Relaxed structures: Ca2MnBr6

One point defect at a time was put into Ca2MnBr6: Br vacancy; Ca interstitial; Ar interstitial. The perfect cell has 27 atoms. Its lattice was held, and the atoms relaxed.

Ca2MnBr6 (P-31m), spin-polarized, relaxed in r2SCAN+rVV10:
{"group": "P-31m", "cell": {"a": 7.075, "c": 6.3}, "sites": [["Br", "6k", 0, 0.314, 0.2459], ["Ca", "2c", "1/3", "2/3", 0], ["Mn", "1a", 0, 0, 0]]}

Ca2MnBr6 (P-31m), spin-polarized, relaxed in rVV10:
{"group": "P-31m", "cell": {"a": 7.117, "c": 6.244}, "sites": [["Br", "6k", 0, 0.3148, 0.2515], ["Ca", "2c", "1/3", "2/3", 0], ["Mn", "1a", 0, 0, 0]]}

A neutral Br vacancy in Ca2MnBr6 (P-31m), 27-atom cell, spin-polarized, relaxed in r2SCAN+rVV10:
26
Lattice="7.0754 0 6.3003 -3.5377 6.1275 6.3003 -3.5377 -6.1275 6.3003" pbc="T T T"
Br -2.418 -4.175 4.697
Br -2.211 0 4.749
Br 4.794 0 4.733
Br -2.418 4.175 4.697
Br 1.107 -1.947 4.79
Br 1.107 1.947 4.79
Ca -0.065 -4.13 6.319
Ca 3.555 -2.032 6.338
Mn 0.01 0 6.304
Ca 3.555 2.032 6.338
Ca -0.065 4.13 6.319
Br -1.124 -1.935 7.856
Br 2.216 0 7.882
Br -1.124 1.935 7.856
Br 1.092 -1.929 11.069
Br -2.238 0 11.065
Br 1.092 1.929 11.069
Mn -6.963 0 12.493
Ca 3.535 -2.039 12.588
Mn -0.016 0 12.609
Ca 3.535 2.039 12.588
Br 2.527 -4.255 14.11
Br 2.215 0 14.143
Br 2.527 4.255 14.11
Br -1.152 -1.915 14.155
Br -1.152 1.915 14.155

A neutral Br vacancy in Ca2MnBr6 (P-31m), 27-atom cell, spin-polarized, relaxed in rVV10:
26
Lattice="7.1169 0 6.2442 -3.5584 6.1634 6.2442 -3.5584 -6.1634 6.2442" pbc="T T T"
Br -2.422 -4.21 4.65
Br 4.764 0 4.617
Br -2.422 4.21 4.65
Br 1.121 -1.95 4.692
Br -2.234 0 4.683
Br 1.121 1.95 4.692
Ca -0.038 -4.111 6.246
Mn 0.011 0 6.246
Ca -0.038 4.111 6.246
Ca 3.581 -2.037 6.274
Ca 3.581 2.037 6.274
Br -1.13 -1.954 7.831
Br 2.234 0 7.843
Br -1.13 1.954 7.831
Br 1.108 -1.945 10.94
Br 1.108 1.945 10.94
Br -2.27 0 10.954
Mn -7.037 0 12.378
Ca 3.556 -2.053 12.49
Mn -0.008 0 12.5
Ca 3.556 2.053 12.49
Br 2.531 -4.282 14.024
Br 2.531 4.282 14.024
Br -1.158 -1.939 14.064
Br 2.238 0 14.064
Br -1.158 1.939 14.064

A neutral Ca interstitial in Ca2MnBr6 (P-31m), 27-atom cell, spin-polarized, relaxed in r2SCAN+rVV10:
28
Lattice="7.0754 0 6.3003 -3.5377 6.1275 6.3003 -3.5377 -6.1275 6.3003" pbc="T T T"
Br -2.386 -4.133 4.317
Br 4.63 -0.023 4.629
Br -2.335 3.999 4.629
Br 1.052 -1.972 4.66
Br -2.234 -0.075 4.66
Br 1.072 1.856 4.717
Mn -0.101 -0.175 6.295
Ca 3.47 1.989 6.289
Ca -0.013 3.999 6.289
Br 2.176 -0.068 7.797
Br -1.146 1.85 7.797
Br -1.133 -1.962 7.888
Mn -2.334 -4.043 8.47
Br 1.048 -2.044 10.99
Br -2.294 -0.114 10.99
Br 1.067 1.848 10.979
Ca 3.577 -2.179 12.44
Ca -3.676 2.008 12.44
Mn -0.041 -0.071 12.516
Ca 3.503 1.921 12.536
Ca -0.088 3.994 12.536
Br 2.204 -0.154 14.027
Br -1.236 1.832 14.027
Br 2.366 4.098 14.031
Br -1.15 -1.992 14.128
Br 2.265 -4.178 14.229
Br -4.751 -0.127 14.229
Ca 0.026 0.045 18.675

A neutral Ca interstitial in Ca2MnBr6 (P-31m), 27-atom cell, spin-polarized, relaxed in rVV10:
28
Lattice="7.1169 0 6.2442 -3.5584 6.1634 6.2442 -3.5584 -6.1634 6.2442" pbc="T T T"
Br -2.396 -4.15 4.511
Br 4.603 -0.054 4.512
Br -2.349 3.96 4.512
Br 1.093 -1.991 4.553
Br -2.271 -0.049 4.553
Br 1.078 1.867 4.671
Mn -0.1 -0.173 6.219
Ca 3.49 2.009 6.216
Ca -0.005 4.027 6.216
Br -1.14 -1.975 7.791
Br 2.21 -0.064 7.755
Br -1.161 1.882 7.755
Mn -2.332 -4.038 8.411
Br 1.06 -2.055 10.843
Br -2.31 -0.109 10.843
Br 1.082 1.874 10.854
Ca 3.529 -2.048 12.359
Mn -0.041 -0.071 12.408
Ca 3.521 1.921 12.433
Ca -3.538 2.032 12.359
Ca -0.096 4.01 12.433
Br 2.334 -4.242 14.02
Br -1.165 -2.019 14.037
Br -4.841 -0.099 14.02
Br 2.215 -0.099 14.012
Br -1.193 1.869 14.012
Br 2.352 4.073 13.981
Ca -0.072 -0.125 18.459

A neutral Ar interstitial in Ca2MnBr6 (P-31m), 27-atom cell, spin-polarized, relaxed in r2SCAN+rVV10:
{"group": "R32", "cell": {"a": 12.255, "c": 18.901}, "sites": [["Ar", "3b", 0, 0, 0.5], ["Br", "18f", 0.0874, 0.5324, 0.2537], ["Br", "18f", 0.1026, 0.2256, 0.2539], ["Br", "18f", 0.1061, 0.2256, 0.9159], ["Ca", "3a", 0, 0, 0], ["Ca", "6c", 0, 0, 0.3371], ["Ca", "9d", 0, 0.668, 0], ["Mn", "9d", 0, 0.327, 0]]}

A neutral Ar interstitial in Ca2MnBr6 (P-31m), 27-atom cell, spin-polarized, relaxed in rVV10:
{"group": "R32", "cell": {"a": 12.327, "c": 18.733}, "sites": [["Ar", "3b", 0, 0, 0.5], ["Br", "18f", 0.0872, 0.5319, 0.2528], ["Br", "18f", 0.1041, 0.2265, 0.2514], ["Br", "18f", 0.1065, 0.2249, 0.9136], ["Ca", "3a", 0, 0, 0], ["Ca", "6c", 0, 0, 0.3346], ["Ca", "9d", 0, 0.6682, 0], ["Mn", "9d", 0, 0.3262, 0]]}
